Relaxed structures: Pnma YCrO3(001) on Pnma LaCrO3(100)

1 cell of YCrO3(001) on 1 of LaCrO3(100), with [100] along [001]; the film is strained by +2.9% and −0.3% in the plane and −1.1% along its normal. The learned potential PET-MAD placed the film on the substrate, for up to three pairs of terminations. DFT then relaxed up to 6 Å on each side of the interface, with the rest of the substrate held and the rest of the film rigid, and the same atoms of each slab alone.

The interface (28 Cr, 14 La, 84 O and 14 Y atoms), relaxed in r2SCAN+rVV10:
140
Lattice="5.5128 0 0 0 7.74 0 0 0 50.4" pbc="T T F"
O 3.784 0.079 6.936
O 3.779 3.79 6.934
O 0.411 1.936 7.771
La 2.916 5.806 7.793
Cr 5.374 0.075 7.973
La 2.815 1.937 8
Cr 5.372 3.796 7.971
O 5.368 5.802 7.955
O 1.533 7.529 9.049
O 1.535 4.082 9.052
O 4.346 0.261 9.565
O 4.344 3.605 9.565
La 0.088 5.804 10.501
O 3.11 5.805 10.634
Cr 2.759 0.011 10.658
O 2.404 1.934 10.653
Cr 2.759 3.859 10.658
La 0 1.935 10.847
O 1.263 4.156 11.912
O 1.264 7.452 11.912
O 4.004 0.288 12.195
O 4.004 3.582 12.195
La 2.73 5.805 13.32
Cr 0 0 13.431
O 0.384 1.935 13.389
Cr 0 3.87 13.431
La 2.783 1.935 13.542
O 5.129 5.805 13.474
O 1.509 4.158 14.667
O 1.509 7.452 14.667
O 4.266 0.288 14.93
O 4.266 3.582 14.93
O 2.372 1.935 16.123
La 0.026 5.805 16.055
Cr 2.756 0 16.166
Cr 2.756 3.87 16.166
O 3.14 5.805 16.209
La 5.486 1.935 16.277
O 1.247 4.158 17.402
O 1.247 7.452 17.402
O 4.004 0.288 17.666
O 4.004 3.582 17.666
La 2.73 5.805 18.79
Cr 0 0 18.901
O 0.384 1.935 18.858
Cr 0 3.87 18.901
O 5.129 5.805 18.944
La 2.783 1.935 19.012
O 1.514 4.008 20.134
O 1.513 7.601 20.134
O 4.283 0.296 20.413
O 4.283 3.572 20.413
O 3.034 5.804 21.381
La 5.467 5.804 21.539
La 0.103 1.934 21.64
Cr 2.775 3.913 21.643
Cr 2.775 7.695 21.643
O 2.566 1.934 21.817
O 1.238 4.201 22.853
O 1.239 7.405 22.853
O 4.012 4.032 23.185
O 4.013 7.574 23.185
O 0.042 1.933 24.014
La 2.649 5.803 24.295
La 2.995 1.933 24.352
Cr 0.054 3.87 24.412
Cr 0.054 7.736 24.412
O 0.054 5.803 24.869
O 1.64 0.335 25.514
O 1.64 3.53 25.513
O 4.415 0.365 25.991
O 4.415 3.5 25.991
O 2.952 5.802 26.624
Y 0.337 1.932 26.91
Cr 2.771 3.865 27.073
Y 5.188 5.802 27.128
Cr 2.771 7.739 27.073
O 2.565 1.932 27.563
O 1.113 4.298 28.066
O 1.113 7.306 28.066
O 3.883 4.276 28.642
O 3.883 7.328 28.642
O 5.343 1.932 29.083
Y 2.413 5.802 29.516
Cr 0.022 3.865 29.644
Cr 0.023 7.739 29.644
Y 3.146 1.932 29.743
O 0.213 5.802 30.178
O 1.682 0.431 30.641
O 1.682 3.433 30.64
O 4.435 0.433 31.226
O 4.435 3.43 31.225
O 2.975 5.802 31.676
Y 0.395 1.932 32.114
Cr 2.779 3.867 32.223
Cr 2.779 7.737 32.224
Y 5.163 5.802 32.333
O 2.583 1.932 32.772
O 1.12 4.3 33.222
O 1.121 7.304 33.223
O 3.877 4.301 33.81
O 3.877 7.303 33.809
O 5.339 1.932 34.261
Y 2.406 5.802 34.699
Cr 0.022 3.868 34.809
Cr 0.022 7.736 34.809
Y 3.151 1.932 34.918
O 0.218 5.802 35.357
O 1.681 0.43 35.807
O 1.681 3.434 35.807
O 4.438 0.43 36.395
O 4.436 3.433 36.394
O 2.975 5.802 36.845
Y 0.395 1.932 37.284
Cr 2.779 3.867 37.393
Cr 2.779 7.737 37.393
Y 5.163 5.802 37.503
O 2.583 1.932 37.941
O 1.12 4.3 38.392
O 1.121 7.304 38.392
O 3.89 4.323 38.971
O 3.89 7.28 38.97
O 5.32 1.932 39.453
Y 2.429 5.802 39.884
Cr 0.008 0.006 39.989
Cr 0.006 3.859 39.989
Y 3.15 1.93 40.153
O 0.246 5.801 40.537
O 1.703 0.354 40.867
O 1.701 3.503 40.867
O 4.41 0.395 41.616
O 4.405 3.467 41.615
O 3.097 5.803 42.316
Cr 2.628 0.02 42.515
Cr 2.628 3.845 42.513
Y 0.377 1.935 42.625
Y 5.408 5.805 42.678
O 2.64 1.931 42.938
O 0.98 4.052 43.43
O 0.98 7.553 43.43

The strained slab of Pnma YCrO3(001) alone (14 Cr, 42 O and 14 Y atoms), relaxed in r2SCAN+rVV10:
70
Lattice="5.5128 0 0 0 7.74 0 0 0 30.72" pbc="T T F"
O 4.628 0.179 6.786
O 4.629 3.694 6.787
O 2.986 5.806 7.287
Y 0.191 1.937 7.539
Y 5.213 5.806 7.603
Cr 2.95 3.906 7.665
Cr 2.95 7.707 7.665
O 2.538 1.936 7.914
O 1.151 4.284 8.602
O 1.151 7.33 8.602
O 3.821 4.211 9.3
O 3.821 7.402 9.299
O 5.317 1.936 9.665
Y 2.372 5.806 10.041
Cr 0.025 0.004 10.197
Cr 0.025 3.869 10.197
Y 3.105 1.936 10.266
O 0.192 5.807 10.709
O 1.66 0.448 11.195
O 1.66 3.425 11.195
O 4.429 0.438 11.78
O 4.429 3.435 11.78
O 2.963 5.806 12.225
Y 0.383 1.936 12.664
Cr 2.767 0.002 12.774
Cr 2.767 3.871 12.773
Y 5.151 5.806 12.883
O 2.571 1.936 13.321
O 1.108 4.304 13.772
O 1.109 7.308 13.773
O 3.865 4.306 14.36
O 3.865 7.307 14.359
O 5.327 1.936 14.81
Y 2.394 5.806 15.249
Cr 0.01 0 15.358
Cr 0.01 3.872 15.358
Y 3.139 1.936 15.468
O 0.206 5.806 15.906
O 1.669 0.435 16.357
O 1.669 3.438 16.356
O 4.426 0.434 16.945
O 4.425 3.438 16.944
O 2.963 5.806 17.395
Y 0.383 1.936 17.834
Cr 2.767 0.002 17.943
Cr 2.767 3.871 17.942
Y 5.151 5.806 18.052
O 2.571 1.936 18.491
O 1.108 4.304 18.941
O 1.109 7.308 18.942
O 3.878 4.328 19.52
O 3.878 7.285 19.52
O 5.308 1.937 20.003
Y 2.417 5.807 20.433
Cr 5.508 0.011 20.539
Cr 5.507 3.864 20.539
Y 3.138 1.935 20.703
O 0.234 5.806 21.087
O 1.691 0.358 21.417
O 1.689 3.508 21.417
O 4.398 0.4 22.166
O 4.394 3.471 22.165
O 3.085 5.807 22.866
Cr 2.616 0.025 23.065
Cr 2.616 3.85 23.063
Y 0.365 1.939 23.175
Y 5.396 5.81 23.227
O 2.628 1.935 23.488
O 0.968 4.057 23.98
O 0.968 7.557 23.979

The interface (28 Cr, 14 La, 84 O and 14 Y atoms), relaxed in r2SCAN+rVV10:
140
Lattice="5.5128 0 0 0 7.74 0 0 0 50.4" pbc="T T F"
O 1.984 0.02 6.908
O 3.777 3.854 6.951
Cr 0.359 0.042 7.894
O 0.194 1.935 7.896
La 2.885 5.902 7.94
O 5.299 5.967 7.86
La 2.791 2.012 7.987
Cr 5.338 3.875 7.971
O 1.504 4.112 8.934
O 4.057 0.247 9.279
O 1.262 7.555 9.516
O 4.347 3.708 9.598
O 2.385 1.991 10.639
La 0.024 5.82 10.609
Cr 2.74 0.041 10.706
La 5.477 1.873 10.748
Cr 2.768 3.875 10.716
O 3.068 5.811 10.695
O 1.236 4.157 11.899
O 1.303 7.46 12.048
O 4.004 0.288 12.21
O 4.004 3.582 12.21
La 2.73 5.805 13.334
Cr 0 0 13.445
O 0.384 1.935 13.402
Cr 0 3.87 13.445
O 5.129 5.805 13.488
La 2.783 1.935 13.556
O 1.509 4.158 14.681
O 1.509 7.452 14.681
O 4.266 0.288 14.944
O 4.266 3.582 14.944
O 2.372 1.935 16.137
La 0.026 5.805 16.069
Cr 2.756 0 16.18
Cr 2.756 3.87 16.18
O 3.14 5.805 16.223
La 5.486 1.935 16.291
O 1.247 4.158 17.416
O 1.247 7.452 17.416
O 4.004 0.288 17.679
O 4.004 3.582 17.679
La 2.73 5.805 18.804
Cr 0 0 18.915
O 0.384 1.935 18.872
Cr 0 3.87 18.915
La 2.783 1.935 19.026
O 5.129 5.805 18.958
O 1.505 4.166 20.157
O 1.505 7.444 20.158
O 4.271 0.192 20.429
O 4.271 3.679 20.428
O 2.463 1.935 21.473
La 0.04 5.805 21.576
Cr 2.737 0.016 21.665
La 5.443 1.935 21.726
Cr 2.737 3.855 21.665
O 3.007 5.805 21.827
O 1.187 0.073 22.882
O 1.187 3.798 22.881
O 3.958 0.321 23.196
O 3.958 3.55 23.196
O 5.329 5.806 24.032
La 2.549 1.936 24.339
La 2.882 5.806 24.338
Cr 5.472 3.895 24.433
Cr 5.473 7.717 24.433
O 0.064 1.936 24.844
O 1.54 4.259 25.543
O 1.54 7.353 25.543
O 4.327 4.208 26.031
O 4.327 7.403 26.031
O 2.854 1.936 26.648
Y 0.236 5.806 26.942
Cr 2.667 0 27.111
Y 5.094 1.936 27.142
Cr 2.667 3.872 27.111
O 2.472 5.806 27.607
O 1.019 0.438 28.094
O 1.019 3.435 28.094
O 3.792 0.418 28.672
O 3.792 3.454 28.672
O 5.245 5.806 29.117
Y 2.317 1.936 29.553
Cr 5.436 0.001 29.676
Cr 5.437 3.872 29.677
Y 3.05 5.806 29.782
O 0.117 1.936 30.212
O 1.582 4.304 30.671
O 1.582 7.309 30.671
O 4.335 4.308 31.26
O 4.335 7.305 31.259
O 2.877 1.936 31.711
Y 0.297 5.806 32.149
Cr 2.68 0.001 32.258
Cr 2.681 3.872 32.259
Y 5.065 1.936 32.368
O 2.485 5.806 32.807
O 1.022 0.434 33.257
O 1.023 3.438 33.258
O 3.779 0.435 33.845
O 3.779 3.437 33.844
O 5.241 5.806 34.296
Y 2.308 1.936 34.734
Cr 5.437 0.002 34.844
Cr 5.437 3.87 34.844
Y 3.054 5.806 34.953
O 0.12 1.936 35.392
O 1.583 4.305 35.842
O 1.583 7.308 35.842
O 4.34 4.304 36.43
O 4.339 7.308 36.429
O 2.877 1.936 36.88
Y 0.297 5.806 37.319
Cr 2.68 0.001 37.428
Cr 2.681 3.872 37.428
Y 5.065 1.936 37.538
O 2.485 5.806 37.976
O 1.022 0.434 38.427
O 1.023 3.438 38.428
O 3.792 0.457 39.006
O 3.793 3.415 39.005
O 5.222 5.807 39.488
Y 2.331 1.937 39.919
Cr 5.423 3.881 40.024
Cr 5.421 7.734 40.024
Y 3.052 5.805 40.188
O 0.148 1.936 40.572
O 1.605 4.228 40.902
O 1.603 7.378 40.902
O 4.312 4.269 41.651
O 4.308 7.341 41.65
O 2.999 1.937 42.351
Cr 2.53 7.72 42.548
Cr 2.53 3.895 42.55
Y 5.31 1.94 42.713
Y 0.28 5.809 42.66
O 2.542 5.805 42.973
O 0.882 0.187 43.465
O 0.882 3.687 43.465
